Relaxed structures: Pnma P2O5(100) on F-43m InP(110)

2 cells of P2O5(100) on 3 of InP(110), with [001] along [1-1-2]; the film is strained by +4.3% and +1.6% in the plane and −2.2% along its normal. The learned potential PET-MAD placed the film on the substrate, for up to three pairs of terminations. DFT then relaxed up to 6 Å on each side of the interface, with the rest of the substrate held and the rest of the film rigid, and the same atoms of each slab alone.

The interface (33 In, 80 O and 65 P atoms), relaxed in r2SCAN+rVV10:
178
Lattice="4.162 5.886 0 -8.3241 5.886 0 0 0 56" pbc="T T F"
P -2.083 4.235 7.211
P 2.079 4.235 7.211
P -2.083 10.121 7.211
In -4.165 5.468 7.872
In -0.003 5.468 7.872
In -4.165 11.354 7.872
In -2.078 2.93 9.431
In -6.24 8.816 9.431
In -2.078 8.816 9.431
P 0.002 1.466 9.531
P -4.16 7.352 9.531
P 0.002 7.352 9.531
P -2.08 4.383 11.565
P 2.082 4.383 11.565
In -4.16 5.865 11.625
In 0.002 5.865 11.625
P -2.08 10.269 11.565
In -4.16 11.752 11.625
P 0 1.472 13.671
In -2.081 2.943 13.671
In 2.081 2.943 13.671
P -4.162 7.357 13.671
P 0 7.357 13.671
In -2.081 8.829 13.671
In 0 0 15.752
P -6.243 4.414 15.752
P -2.081 4.415 15.752
P 2.081 4.415 15.752
In -4.162 5.886 15.752
In 0 5.886 15.752
P 0 1.472 17.833
In -2.081 2.943 17.833
In 2.081 2.943 17.833
P -4.162 7.357 17.833
P 0 7.357 17.833
In -2.081 8.829 17.833
In 0 0 19.914
P -6.243 4.414 19.914
P -2.081 4.415 19.914
P 2.081 4.415 19.914
In -4.162 5.886 19.914
In 0 5.886 19.914
P 0 1.472 21.995
In -2.081 2.943 21.995
In 2.081 2.943 21.995
P -4.162 7.357 21.995
P 0 7.357 21.995
In -2.081 8.829 21.995
In -4.147 11.758 24.044
P -2.081 4.385 24.104
P 2.09 4.401 24.093
In -4.164 5.868 24.054
In 0.001 5.87 24.053
P -2.077 10.262 24.104
P 0.038 1.513 26.106
P -4.167 7.351 26.139
In -2.07 2.936 26.242
P 0.01 7.347 26.153
In -2.084 8.806 26.235
In -6.205 8.869 26.244
In 0.025 5.455 27.824
In -4.123 11.415 27.767
In -4.176 5.506 27.854
P -2.088 4.244 28.432
P -2.096 10.101 28.426
P 2.151 4.278 28.459
O 0.048 2.66 30.092
O -4.218 6.065 30.277
P -0.375 2.345 31.43
P -4.559 5.397 31.514
O -1.958 2.398 31.679
O -4.027 3.9 31.677
O 1.613 5.235 31.716
O 0.058 0.861 31.843
O -6.124 5.331 31.79
O -2.599 8.144 31.773
P -3.044 3.065 32.63
O 0.181 3.232 32.637
P -7.223 5.977 32.75
O -3.973 6.13 32.796
P 1.104 4.509 32.855
P -3.071 7.44 32.941
O 0.203 7.683 32.916
O -3.921 10.567 33.025
O -2.512 3.811 33.75
O 2.208 3.825 33.79
O 0.113 5.347 33.791
O -6.677 6.751 33.843
O -1.924 6.79 33.842
O -4.072 8.259 33.879
P -0.366 6.824 34.115
P -4.579 9.728 34.176
O 2.697 6.736 34.537
O -1.48 9.681 34.542
O -0.054 7.229 35.478
O -4.328 10.13 35.553
P -1.208 1.242 35.916
P -5.369 4.186 35.918
O -1.712 2.704 36.247
O 0.945 4.199 36.249
O -5.874 5.647 36.247
O -3.217 7.142 36.249
O 0.329 1.27 36.277
O -3.833 4.213 36.277
O 2.338 6.26 37.074
O -1.824 9.203 37.074
P -2.721 3.505 37.177
P -6.883 6.448 37.177
P 1.46 4.975 37.349
P -2.702 7.918 37.349
O -1.82 4.777 37.452
O -5.982 7.72 37.452
O -3.239 2.729 38.277
O 2.479 4.172 38.27
O -7.401 5.672 38.277
O 0.355 5.684 38.255
O -1.683 7.115 38.27
O -3.807 8.627 38.255
P -1.187 5.651 38.593
P -5.349 8.594 38.593
O -0.138 2.769 38.969
O -4.3 5.712 38.969
O -1.448 5.25 39.965
O -5.61 8.193 39.965
P -0.391 2.369 40.344
P -4.553 5.312 40.344
O 0.109 0.908 40.667
O -1.931 2.332 40.689
O -4.053 3.851 40.667
O -6.093 5.274 40.689
O 1.663 5.285 40.659
O -2.499 8.228 40.659
O 0.238 3.248 41.482
O -3.924 6.191 41.482
P -3.034 3.05 41.592
P -7.196 5.993 41.592
P 1.142 4.517 41.763
P -3.02 7.46 41.763
O 0.246 7.654 41.863
O -3.916 10.597 41.863
O -2.513 3.836 42.683
O 2.253 3.807 42.664
O 0.135 5.315 42.696
O -1.909 6.75 42.664
O -6.675 6.779 42.683
O -4.028 8.258 42.696
P -0.37 6.781 43.018
P -4.532 9.724 43.018
O 2.708 6.723 43.435
O -1.455 9.666 43.435
O -0.106 7.172 44.396
O -4.268 10.115 44.396
P -1.174 1.234 44.807
P -5.336 4.177 44.807
O 0.375 1.255 45.134
O -1.672 2.704 45.125
O -3.787 4.198 45.134
O -5.834 5.647 45.125
O 0.943 4.222 45.161
O -3.219 7.165 45.161
O 2.378 6.266 45.983
O -1.784 9.209 45.983
P -2.663 3.541 46.06
P -6.825 6.484 46.06
O -1.749 4.831 46.24
O -5.911 7.774 46.24
P 1.484 4.987 46.262
P -2.678 7.93 46.262
O -3.152 2.844 47.226
O 2.49 4.188 47.207
O 0.395 5.655 47.216
O -7.314 5.787 47.226
O -1.672 7.131 47.207
O -3.767 8.598 47.216
P -1.182 5.633 47.497
P -5.344 8.576 47.497
O -1.53 5.157 48.809
O -5.692 8.1 48.809

The strained slab of Pnma P2O5(100) alone (80 O and 32 P atoms), relaxed in r2SCAN+rVV10:
112
Lattice="4.162 5.886 0 -8.3241 5.886 0 0 0 32" pbc="T T F"
O -0.021 2.908 6.677
O -4.165 5.838 6.678
P -0.362 2.415 7.984
P -4.518 5.354 7.986
O 0.143 0.92 8.265
O -1.937 2.385 8.276
O -4.023 3.857 8.276
O 1.619 5.209 8.266
O -6.095 5.333 8.265
O -2.547 8.153 8.264
P -3.028 3.054 9.222
O 0.208 3.215 9.243
P -7.186 6.002 9.212
O -3.953 6.158 9.244
P 1.122 4.504 9.423
P -3.039 7.447 9.422
O 0.236 7.665 9.501
O -3.923 10.612 9.493
O -2.49 3.82 10.325
O 2.246 3.837 10.341
O -6.652 6.764 10.318
O -1.919 6.779 10.345
O 0.127 5.338 10.355
O -4.035 8.282 10.35
P -0.37 6.807 10.672
P -4.529 9.753 10.665
O 2.709 6.735 11.077
O -1.455 9.68 11.077
O -0.093 7.205 12.046
O -4.251 10.152 12.038
P -1.19 1.244 12.454
P -5.353 4.188 12.454
O 0.345 1.272 12.812
O -1.695 2.706 12.782
O -3.817 4.215 12.812
O 0.962 4.2 12.784
O -5.857 5.649 12.782
O -3.2 7.144 12.784
O 2.355 6.262 13.609
O -1.807 9.205 13.609
P -2.704 3.507 13.712
P -6.866 6.45 13.712
P 1.477 4.977 13.884
P -2.685 7.92 13.884
O -1.803 4.779 13.987
O -5.965 7.722 13.987
O -3.222 2.731 14.812
O 2.496 4.174 14.804
O -7.385 5.674 14.812
O 0.372 5.686 14.79
O -1.667 7.117 14.804
O -3.79 8.629 14.79
P -1.17 5.653 15.127
P -5.332 8.596 15.127
O -0.121 2.771 15.504
O -4.283 5.714 15.504
O -1.431 5.252 16.5
O -5.593 8.195 16.5
P -0.374 2.37 16.879
P -4.537 5.314 16.879
O 0.126 0.91 17.202
O -1.914 2.333 17.224
O -4.036 3.853 17.202
O -6.076 5.276 17.224
O 1.68 5.287 17.194
O -2.483 8.23 17.194
O 0.255 3.25 18.017
O -3.907 6.193 18.017
P -3.017 3.052 18.127
P -7.179 5.995 18.127
P 1.158 4.518 18.298
P -3.004 7.461 18.298
O 0.263 7.655 18.398
O -3.899 10.598 18.398
O -2.496 3.837 19.218
O 2.27 3.809 19.199
O 0.151 5.317 19.231
O -6.658 6.78 19.218
O -1.892 6.752 19.199
O -4.011 8.26 19.231
P -0.354 6.783 19.553
P -4.516 9.726 19.553
O 2.724 6.725 19.97
O -1.438 9.668 19.97
O -0.089 7.174 20.931
O -4.251 10.117 20.931
P -1.157 1.235 21.342
P -5.32 4.178 21.342
O 0.392 1.257 21.669
O -1.655 2.705 21.66
O -3.77 4.2 21.669
O 0.96 4.224 21.696
O -5.817 5.648 21.66
O -3.202 7.167 21.696
O 2.395 6.268 22.518
O -1.767 9.211 22.518
P -2.646 3.542 22.595
P -6.808 6.485 22.595
O -1.732 4.833 22.775
P 1.501 4.989 22.797
O -5.894 7.776 22.775
P -2.661 7.932 22.797
O 2.507 4.19 23.742
O -1.655 7.133 23.742
O -3.135 2.846 23.761
O 0.412 5.657 23.751
O -7.297 5.789 23.761
O -3.75 8.6 23.751
P -1.165 5.635 24.032
P -5.327 8.578 24.032
O -1.513 5.158 25.344
O -5.675 8.101 25.344
